Relaxed structures from a DFT study of interstitial F at the 1/2⟨110⟩ 60° dislocation in Rh (Fm-3m)

They can include metastable forms and reference structures, such as a clean host or a free molecule. Learned potentials proposed many of the starting structures, and made any amorphous part.

The defect in the dipole's cell (FRh630), relaxed in PBEsol with the first 420 atoms held:
631
Lattice="40.6923 0 -0.6684 1.2043 26.2167 0.6924 0 0 8.0214" pbc="T T T"
Rh 39.639 9.877 -0.299
Rh 38.204 7.618 -0.202
Rh 35.098 9.699 -0.171
Rh 36.579 11.949 -0.233
Rh 33.527 14.043 -0.163
Rh 33.828 0.95 -0.06
Rh 30.61 3.037 -0.112
Rh 35.337 3.162 -0.056
Rh 27.461 5.187 -0.125
Rh 32.133 5.243 -0.098
Rh 36.815 5.379 -0.078
Rh 24.398 7.395 -0.107
Rh 29.011 7.377 -0.102
Rh 19.806 7.525 -0.113
Rh 33.62 7.463 -0.122
Rh 25.966 9.565 -0.075
Rh 30.534 9.587 -0.102
Rh 21.406 9.667 -0.066
Rh 32.038 11.811 -0.119
Rh 38.6 1.124 0.007
Rh 40.088 3.338 0.003
Rh 2.021 7.829 0.24
Rh 0.868 5.543 0.703
Rh 35.343 20.712 0.672
Rh 36.815 22.917 0.705
Rh 38.303 25.131 0.701
Rh 2.701 1.299 0.774
Rh 40.088 20.876 0.786
Rh 41.566 23.092 0.764
Rh 7.524 1.367 0.937
Rh 4.237 3.482 0.891
Rh 40.325 14.306 0.942
Rh 38.699 18.637 0.91
Rh 12.33 1.321 1.006
Rh 9.119 3.534 1.036
Rh 40.47 7.722 1.049
Rh 38.845 12.043 1.031
Rh 37.264 16.377 1.008
Rh 13.991 3.427 1.091
Rh 5.761 5.64 1.101
Rh 37.373 9.78 1.11
Rh 35.793 14.118 1.095
Rh 25.124 5.201 1.198
Rh 29.797 5.202 1.227
Rh 20.435 5.313 1.179
Rh 34.471 5.305 1.249
Rh 15.682 5.508 1.171
Rh 10.679 5.668 1.161
Rh 22.096 7.448 1.227
Rh 26.704 7.371 1.234
Rh 31.317 7.41 1.23
Rh 35.918 7.533 1.186
Rh 17.535 7.624 1.223
Rh 13.092 7.872 1.235
Rh 32.817 9.634 1.207
Rh 34.31 11.87 1.167
Rh 36.211 1.033 1.312
Rh 32.972 3.09 1.255
Rh 37.709 3.246 1.306
Rh 39.172 5.462 1.281
Rh 8.712 7.89 1.279
Rh 23.683 9.601 1.267
Rh 28.251 9.561 1.252
Rh 19.139 9.757 1.275
Rh 14.644 9.988 1.295
Rh 10.167 10.113 1.344
Rh 16.198 12.118 1.341
Rh 4.257 7.856 1.431
Rh 5.706 10.07 1.444
Rh 7.198 12.293 1.428
Rh 11.697 12.292 1.371
Rh 13.247 14.443 1.402
Rh 8.709 14.504 1.432
Rh 2.382 25.305 1.436
Rh 2.685 12.212 1.54
Rh 4.172 14.444 1.496
Rh 1.112 16.556 1.548
Rh 5.676 16.668 1.478
Rh 10.244 16.691 1.451
Rh 2.59 18.792 1.498
Rh 7.199 18.879 1.478
Rh 11.812 18.861 1.483
Rh 4.077 21.012 1.474
Rh 13.427 21.012 1.526
Rh 8.749 21.069 1.501
Rh 5.6 23.218 1.488
Rh 7.151 25.407 1.544
Rh 1.209 9.975 1.613
Rh 10.326 23.24 1.551
Rh 11.919 25.398 1.622
Rh 35.906 25.035 1.999
Rh 0.304 1.219 2.051
Rh 1.797 3.434 2.077
Rh 37.731 20.793 2.1
Rh 39.194 23.009 2.075
Rh 40.692 25.222 2.07
Rh 5.11 1.342 2.204
Rh 40.986 18.722 2.196
Rh 9.931 1.367 2.315
Rh 6.673 3.512 2.323
Rh 3.327 5.594 2.303
Rh 41.111 12.137 2.288
Rh 39.531 16.474 2.272
Rh 36.434 18.532 2.334
Rh 14.732 1.227 2.363
Rh 16.392 3.313 2.441
Rh 11.568 3.517 2.406
Rh 39.639 9.877 2.374
Rh 36.579 11.949 2.441
Rh 38.059 14.212 2.351
Rh 35.003 16.28 2.438
Rh 27.461 5.187 2.549
Rh 18.073 5.403 2.511
Rh 13.223 5.612 2.504
Rh 8.193 5.663 2.482
Rh 38.204 7.618 2.472
Rh 35.098 9.699 2.502
Rh 33.527 14.043 2.511
Rh 33.828 0.95 2.613
Rh 30.61 3.037 2.562
Rh 35.337 3.162 2.617
Rh 32.133 5.243 2.576
Rh 36.815 5.379 2.596
Rh 24.398 7.395 2.567
Rh 29.011 7.377 2.572
Rh 19.806 7.525 2.561
Rh 33.62 7.463 2.552
Rh 15.296 7.746 2.563
Rh 10.905 7.923 2.589
Rh 25.966 9.565 2.599
Rh 30.534 9.587 2.572
Rh 21.406 9.667 2.608
Rh 16.886 9.868 2.619
Rh 32.038 11.811 2.554
Rh 38.6 1.124 2.681
Rh 40.088 3.338 2.677
Rh 6.492 7.859 2.666
Rh 7.936 10.096 2.723
Rh 12.404 10.082 2.652
Rh 13.949 12.223 2.691
Rh 9.446 12.31 2.731
Rh 15.511 14.36 2.73
Rh 4.946 12.263 2.812
Rh 6.442 14.485 2.795
Rh 10.978 14.492 2.751
Rh 3.393 16.621 2.843
Rh 7.96 16.694 2.798
Rh 12.528 16.655 2.783
Rh 4.893 18.845 2.82
Rh 9.506 18.885 2.816
Rh 1.739 20.95 2.801
Rh 6.413 21.054 2.822
Rh 3.238 23.165 2.794
Rh 4.764 25.371 2.82
Rh 2.021 7.829 2.913
Rh 3.464 10.04 2.855
Rh 1.901 14.385 2.884
Rh 11.086 21.055 2.852
Rh 7.963 23.243 2.859
Rh 12.687 23.206 2.908
Rh 9.538 25.418 2.928
Rh 14.3 25.339 2.979
Rh 35.343 20.712 3.346
Rh 2.701 1.299 3.447
Rh 0.868 5.543 3.376
Rh 36.815 22.917 3.379
Rh 41.566 23.092 3.438
Rh 38.303 25.131 3.375
Rh 40.088 20.876 3.459
Rh 7.524 1.367 3.611
Rh 4.237 3.482 3.565
Rh 40.325 14.306 3.616
Rh 38.699 18.637 3.584
Rh 12.33 1.321 3.679
Rh 9.119 3.534 3.71
Rh 40.47 7.722 3.722
Rh 38.845 12.043 3.705
Rh 37.264 16.377 3.682
Rh 13.991 3.427 3.765
Rh 15.682 5.508 3.845
Rh 5.761 5.64 3.775
Rh 10.679 5.668 3.835
Rh 37.373 9.78 3.784
Rh 34.31 11.87 3.84
Rh 35.793 14.118 3.769
Rh 32.972 3.09 3.929
Rh 25.124 5.201 3.871
Rh 29.797 5.202 3.901
Rh 20.435 5.313 3.852
Rh 34.471 5.305 3.923
Rh 22.096 7.448 3.901
Rh 26.704 7.371 3.908
Rh 31.317 7.41 3.904
Rh 35.918 7.533 3.86
Rh 17.535 7.624 3.897
Rh 13.092 7.872 3.909
Rh 23.683 9.601 3.941
Rh 28.251 9.561 3.926
Rh 32.817 9.634 3.881
Rh 19.139 9.757 3.949
Rh 36.211 1.033 3.985
Rh 37.709 3.246 3.98
Rh 39.172 5.462 3.955
Rh 8.712 7.89 3.953
Rh 14.644 9.988 3.969
Rh 10.167 10.113 4.018
Rh 16.198 12.118 4.015
Rh 11.697 12.292 4.044
Rh 4.257 7.856 4.105
Rh 5.706 10.07 4.117
Rh 7.198 12.293 4.102
Rh 13.247 14.443 4.076
Rh 8.709 14.504 4.106
Rh 10.244 16.691 4.125
Rh 4.077 21.012 4.148
Rh 2.382 25.305 4.11
Rh 2.685 12.212 4.213
Rh 4.172 14.444 4.17
Rh 1.112 16.556 4.222
Rh 5.676 16.668 4.152
Rh 2.59 18.792 4.172
Rh 7.199 18.879 4.152
Rh 11.812 18.861 4.156
Rh 13.427 21.012 4.2
Rh 8.749 21.069 4.175
Rh 5.6 23.218 4.161
Rh 10.326 23.24 4.225
Rh 7.151 25.407 4.217
Rh 1.209 9.975 4.286
Rh 11.919 25.398 4.295
Rh 0.304 1.219 4.725
Rh 39.194 23.009 4.749
Rh 35.906 25.035 4.672
Rh 40.692 25.222 4.744
Rh 1.797 3.434 4.751
Rh 37.731 20.793 4.774
Rh 5.11 1.342 4.877
Rh 39.531 16.474 4.946
Rh 40.986 18.722 4.87
Rh 14.732 1.227 5.036
Rh 9.931 1.367 4.989
Rh 6.672 3.512 4.996
Rh 3.327 5.594 4.977
Rh 39.639 9.877 5.048
Rh 41.111 12.137 4.962
Rh 38.059 14.212 5.025
Rh 36.434 18.532 5.008
Rh 16.392 3.313 5.115
Rh 11.568 3.517 5.079
Rh 38.204 7.618 5.146
Rh 36.579 11.949 5.114
Rh 35.003 16.28 5.112
Rh 30.61 3.037 5.236
Rh 27.461 5.187 5.223
Rh 32.133 5.243 5.25
Rh 18.073 5.403 5.184
Rh 13.223 5.612 5.177
Rh 8.193 5.663 5.156
Rh 24.398 7.395 5.241
Rh 29.011 7.377 5.246
Rh 19.806 7.525 5.234
Rh 33.62 7.463 5.226
Rh 15.296 7.746 5.237
Rh 30.534 9.587 5.246
Rh 35.098 9.699 5.176
Rh 32.038 11.811 5.228
Rh 33.527 14.043 5.185
Rh 33.828 0.95 5.287
Rh 35.337 3.162 5.291
Rh 40.088 3.338 5.35
Rh 36.815 5.379 5.27
Rh 6.492 7.859 5.34
Rh 10.905 7.923 5.263
Rh 25.966 9.565 5.272
Rh 21.406 9.667 5.282
Rh 16.886 9.868 5.293
Rh 12.404 10.082 5.325
Rh 38.6 1.124 5.354
Rh 7.936 10.096 5.397
Rh 13.949 12.223 5.365
Rh 9.446 12.31 5.404
Rh 15.511 14.36 5.403
Rh 10.978 14.492 5.425
Rh 3.464 10.04 5.529
Rh 4.946 12.263 5.486
Rh 6.442 14.485 5.469
Rh 3.393 16.621 5.517
Rh 7.96 16.694 5.472
Rh 12.528 16.655 5.456
Rh 4.893 18.845 5.494
Rh 9.506 18.885 5.49
Rh 1.739 20.95 5.475
Rh 6.413 21.054 5.496
Rh 11.086 21.055 5.526
Rh 3.238 23.165 5.468
Rh 7.963 23.243 5.533
Rh 4.764 25.371 5.494
Rh 2.021 7.829 5.587
Rh 1.901 14.385 5.557
Rh 12.687 23.206 5.582
Rh 9.538 25.418 5.602
Rh 14.3 25.339 5.653
Rh 0.868 5.543 6.05
Rh 35.343 20.712 6.02
Rh 38.303 25.131 6.049
Rh 2.701 1.299 6.121
Rh 40.088 20.876 6.133
Rh 36.815 22.917 6.052
Rh 41.566 23.092 6.112
Rh 4.237 3.482 6.239
Rh 7.524 1.367 6.284
Rh 40.325 14.306 6.29
Rh 38.699 18.637 6.258
Rh 12.33 1.321 6.353
Rh 13.991 3.427 6.438
Rh 9.119 3.534 6.383
Rh 5.761 5.64 6.449
Rh 40.47 7.722 6.396
Rh 38.845 12.043 6.378
Rh 35.793 14.118 6.442
Rh 37.264 16.377 6.356
Rh 25.124 5.201 6.545
Rh 20.435 5.313 6.526
Rh 15.682 5.508 6.518
Rh 10.679 5.668 6.509
Rh 35.918 7.533 6.533
Rh 37.373 9.78 6.457
Rh 34.31 11.87 6.514
Rh 32.972 3.09 6.603
Rh 29.797 5.202 6.575
Rh 34.471 5.305 6.596
Rh 39.172 5.462 6.629
Rh 22.096 7.448 6.574
Rh 26.704 7.371 6.581
Rh 31.317 7.41 6.577
Rh 17.535 7.624 6.571
Rh 8.712 7.89 6.627
Rh 13.092 7.872 6.583
Rh 23.683 9.601 6.614
Rh 28.251 9.561 6.599
Rh 32.817 9.634 6.554
Rh 19.139 9.757 6.622
Rh 14.644 9.988 6.643
Rh 36.211 1.033 6.659
Rh 37.709 3.246 6.654
Rh 10.167 10.113 6.691
Rh 16.198 12.118 6.689
Rh 11.697 12.292 6.718
Rh 4.257 7.856 6.778
Rh 5.706 10.071 6.791
Rh 7.198 12.293 6.775
Rh 4.172 14.444 6.843
Rh 13.247 14.443 6.75
Rh 8.709 14.504 6.78
Rh 5.676 16.668 6.826
Rh 10.244 16.691 6.799
Rh 2.59 18.792 6.846
Rh 7.199 18.879 6.826
Rh 11.812 18.861 6.83
Rh 4.077 21.012 6.821
Rh 8.749 21.069 6.848
Rh 5.6 23.218 6.835
Rh 2.382 25.305 6.784
Rh 2.685 12.212 6.887
Rh 1.112 16.556 6.895
Rh 13.427 21.012 6.874
Rh 10.326 23.24 6.898
Rh 7.151 25.407 6.891
Rh 1.209 9.975 6.96
Rh 11.919 25.398 6.969
Rh 35.906 25.035 7.346
Rh 0.304 1.219 7.398
Rh 1.797 3.434 7.424
Rh 37.731 20.793 7.447
Rh 39.194 23.009 7.422
Rh 40.692 25.222 7.417
Rh 40.986 18.722 7.544
Rh 5.11 1.342 7.551
Rh 41.111 12.137 7.635
Rh 39.531 16.474 7.62
Rh 14.732 1.227 7.71
Rh 9.931 1.367 7.662
Rh 6.672 3.512 7.67
Rh 3.327 5.594 7.651
Rh 38.059 14.212 7.698
Rh 36.434 18.532 7.681
Rh 16.392 3.313 7.788
Rh 11.568 3.517 7.753
Rh 8.193 5.663 7.829
Rh 35.003 16.28 7.785
Rh 18.073 5.403 7.858
Rh 13.223 5.612 7.851
Rh 15.296 7.746 7.911
Rh 10.905 7.924 7.936
Rh 6.492 7.859 8.014
Rh 16.886 9.868 7.967
Rh 12.404 10.082 7.999
Rh 13.949 12.223 8.038
Rh 7.936 10.096 8.07
Rh 9.446 12.31 8.078
Rh 15.511 14.36 8.078
Rh 6.442 14.485 8.143
Rh 10.978 14.492 8.1
Rh 7.96 16.694 8.146
Rh 12.528 16.655 8.131
Rh 1.739 20.95 8.149
Rh 3.238 23.165 8.142
Rh 3.464 10.04 8.202
Rh 4.946 12.263 8.16
Rh 1.901 14.385 8.232
Rh 3.393 16.621 8.191
Rh 4.893 18.845 8.168
Rh 9.506 18.885 8.164
Rh 6.413 21.054 8.171
Rh 11.086 21.055 8.2
Rh 7.963 23.243 8.207
Rh 4.764 25.371 8.168
Rh 12.687 23.206 8.256
Rh 14.3 25.339 8.327
Rh 9.538 25.418 8.276
Rh 19.522 1.014 -0.278
Rh 24.295 0.843 -0.228
Rh 29.056 0.843 -0.153
Rh 25.885 3.011 -0.166
Rh 21.156 3.119 -0.204
Rh 22.785 5.243 -0.147
Rh 27.503 11.744 -0.059
Rh 29.016 13.95 -0.058
Rh 22.963 11.812 -0.028
Rh 24.512 13.955 0.001
Rh 26.048 16.123 0.02
Rh 23.138 18.396 0.13
Rh 27.506 18.384 0.084
Rh 25.199 20.528 0.207
Rh 30.553 20.61 0.306
Rh 22.205 22.835 0.288
Rh 27.058 22.631 0.375
Rh 23.88 24.922 0.396
Rh 32.024 22.78 0.522
Rh 28.684 24.864 0.47
Rh 33.524 24.966 0.61
Rh 17.127 1.124 1.042
Rh 26.67 0.827 1.137
Rh 21.912 0.912 1.081
Rh 23.524 3.045 1.149
Rh 18.781 3.208 1.117
Rh 34.195 18.424 1.126
Rh 31.454 0.893 1.234
Rh 28.245 3.01 1.196
Rh 31.268 13.985 1.234
Rh 32.751 16.207 1.188
Rh 25.233 11.759 1.296
Rh 29.77 11.767 1.253
Rh 20.699 11.895 1.319
Rh 26.766 13.936 1.312
Rh 28.279 16.146 1.311
Rh 22.259 14.034 1.356
Rh 17.763 14.252 1.382
Rh 23.804 16.163 1.394
Rh 19.322 16.389 1.425
Rh 14.803 16.586 1.441
Rh 25.319 18.275 1.449
Rh 29.747 18.369 1.35
Rh 20.917 18.52 1.477
Rh 16.39 18.728 1.486
Rh 22.775 20.625 1.54
Rh 18.06 20.853 1.53
Rh 28.205 20.572 1.578
Rh 19.782 22.96 1.607
Rh 15.043 23.146 1.587
Rh 24.639 22.681 1.693
Rh 21.467 25.034 1.693
Rh 16.681 25.254 1.659
Rh 32.948 20.664 1.806
Rh 29.612 22.755 1.764
Rh 26.28 24.861 1.763
Rh 31.128 24.924 1.87
Rh 34.435 22.834 1.98
Rh 24.294 0.852 2.444
Rh 19.519 1.013 2.396
Rh 29.072 0.858 2.521
Rh 25.888 3.014 2.507
Rh 21.158 3.113 2.468
Rh 22.784 5.241 2.526
Rh 27.503 11.745 2.615
Rh 22.963 11.812 2.645
Rh 29.016 13.955 2.615
Rh 30.509 16.172 2.597
Rh 31.968 18.383 2.594
Rh 18.446 12.001 2.666
Rh 24.513 13.955 2.675
Rh 20.01 14.14 2.708
Rh 26.053 16.106 2.694
Rh 21.56 16.259 2.749
Rh 27.542 18.341 2.741
Rh 25.956 20.481 2.712
Rh 17.067 16.494 2.772
Rh 23.123 18.377 2.808
Rh 18.653 18.625 2.818
Rh 14.106 18.804 2.823
Rh 20.345 20.744 2.85
Rh 15.743 20.943 2.87
Rh 17.405 23.059 2.935
Rh 30.544 20.614 2.982
Rh 22.195 22.829 2.962
Rh 19.066 25.149 3.01
Rh 27.183 22.741 3.063
Rh 23.86 24.939 3.058
Rh 28.735 24.906 3.14
Rh 32.018 22.787 3.194
Rh 33.524 24.967 3.283
Rh 17.127 1.123 3.716
Rh 26.689 0.849 3.813
Rh 21.904 0.922 3.755
Rh 23.527 3.045 3.824
Rh 18.781 3.208 3.791
Rh 34.194 18.425 3.801
Rh 31.457 0.894 3.91
Rh 28.256 3.023 3.871
Rh 29.769 11.768 3.926
Rh 31.267 13.986 3.908
Rh 32.75 16.208 3.862
Rh 25.233 11.759 3.97
Rh 20.699 11.894 3.993
Rh 26.769 13.929 3.989
Rh 22.262 14.032 4.03
Rh 28.278 16.146 3.992
Rh 29.748 18.378 4.037
Rh 17.759 14.244 4.056
Rh 23.811 16.169 4.065
Rh 19.313 16.379 4.1
Rh 14.803 16.585 4.115
Rh 25.341 18.29 4.101
Rh 20.88 18.488 4.153
Rh 16.388 18.726 4.161
Rh 22.447 20.529 4.215
F 24.408 20.84 4.197
Rh 18.055 20.853 4.214
Rh 28.169 20.592 4.255
Rh 19.786 22.956 4.281
Rh 15.042 23.145 4.26
Rh 16.68 25.253 4.333
Rh 29.612 22.762 4.443
Rh 24.766 22.915 4.384
Rh 26.339 24.911 4.442
Rh 21.462 25.031 4.366
Rh 32.911 20.66 4.471
Rh 31.133 24.928 4.546
Rh 34.425 22.828 4.652
Rh 24.298 0.853 5.122
Rh 19.517 1.013 5.069
Rh 21.159 3.111 5.144
Rh 29.073 0.86 5.196
Rh 25.888 3.014 5.182
Rh 22.784 5.241 5.2
Rh 27.503 11.744 5.29
Rh 22.963 11.813 5.32
Rh 18.447 12 5.34
Rh 24.513 13.958 5.349
Rh 29.016 13.955 5.292
Rh 30.51 16.172 5.272
Rh 31.968 18.379 5.271
Rh 20.011 14.139 5.381
Rh 26.049 16.123 5.372
Rh 21.56 16.256 5.423
Rh 17.067 16.494 5.447
Rh 27.529 18.362 5.429
Rh 23.127 18.373 5.468
Rh 18.653 18.627 5.502
Rh 14.106 18.804 5.497
Rh 15.743 20.943 5.547
Rh 20.347 20.754 5.587
Rh 22.203 22.837 5.626
Rh 17.406 23.059 5.609
Rh 25.937 20.527 5.714
Rh 30.53 20.613 5.665
Rh 27.205 22.756 5.741
Rh 23.871 24.953 5.744
Rh 19.066 25.15 5.684
Rh 28.736 24.911 5.82
Rh 32.015 22.782 5.873
Rh 33.522 24.966 5.96
Rh 21.913 0.912 6.432
Rh 17.127 1.123 6.389
Rh 26.675 0.829 6.489
Rh 23.525 3.045 6.499
Rh 28.246 3.011 6.546
Rh 18.781 3.208 6.464
Rh 32.751 16.207 6.536
Rh 34.196 18.423 6.473
Rh 31.452 0.891 6.585
Rh 25.233 11.76 6.643
Rh 29.77 11.765 6.6
Rh 31.268 13.984 6.581
Rh 20.699 11.895 6.667
Rh 26.766 13.938 6.662
Rh 22.26 14.033 6.704
Rh 17.764 14.252 6.729
Rh 28.278 16.15 6.665
Rh 23.805 16.167 6.739
Rh 29.741 18.374 6.714
Rh 19.323 16.39 6.776
Rh 14.803 16.586 6.789
Rh 25.313 18.299 6.782
Rh 20.919 18.522 6.828
Rh 16.39 18.728 6.837
Rh 22.78 20.636 6.892
Rh 28.152 20.59 6.946
Rh 18.059 20.855 6.899
Rh 15.043 23.146 6.934
Rh 24.617 22.719 7.001
Rh 19.785 22.961 6.957
Rh 21.468 25.036 7.04
Rh 16.68 25.253 7.007
Rh 32.95 20.661 7.146
Rh 29.595 22.752 7.127
Rh 26.29 24.864 7.117
Rh 31.12 24.919 7.222
Rh 34.434 22.833 7.326
Rh 30.511 16.168 7.944
Rh 31.968 18.382 7.942
Rh 18.447 12.002 8.014
Rh 20.011 14.141 8.054
Rh 21.567 16.274 8.097
Rh 17.069 16.496 8.12
Rh 18.664 18.629 8.169
Rh 14.104 18.803 8.171
Rh 20.404 20.757 8.228
Rh 15.729 20.944 8.22
Rh 17.409 23.06 8.283
Rh 19.074 25.15 8.357
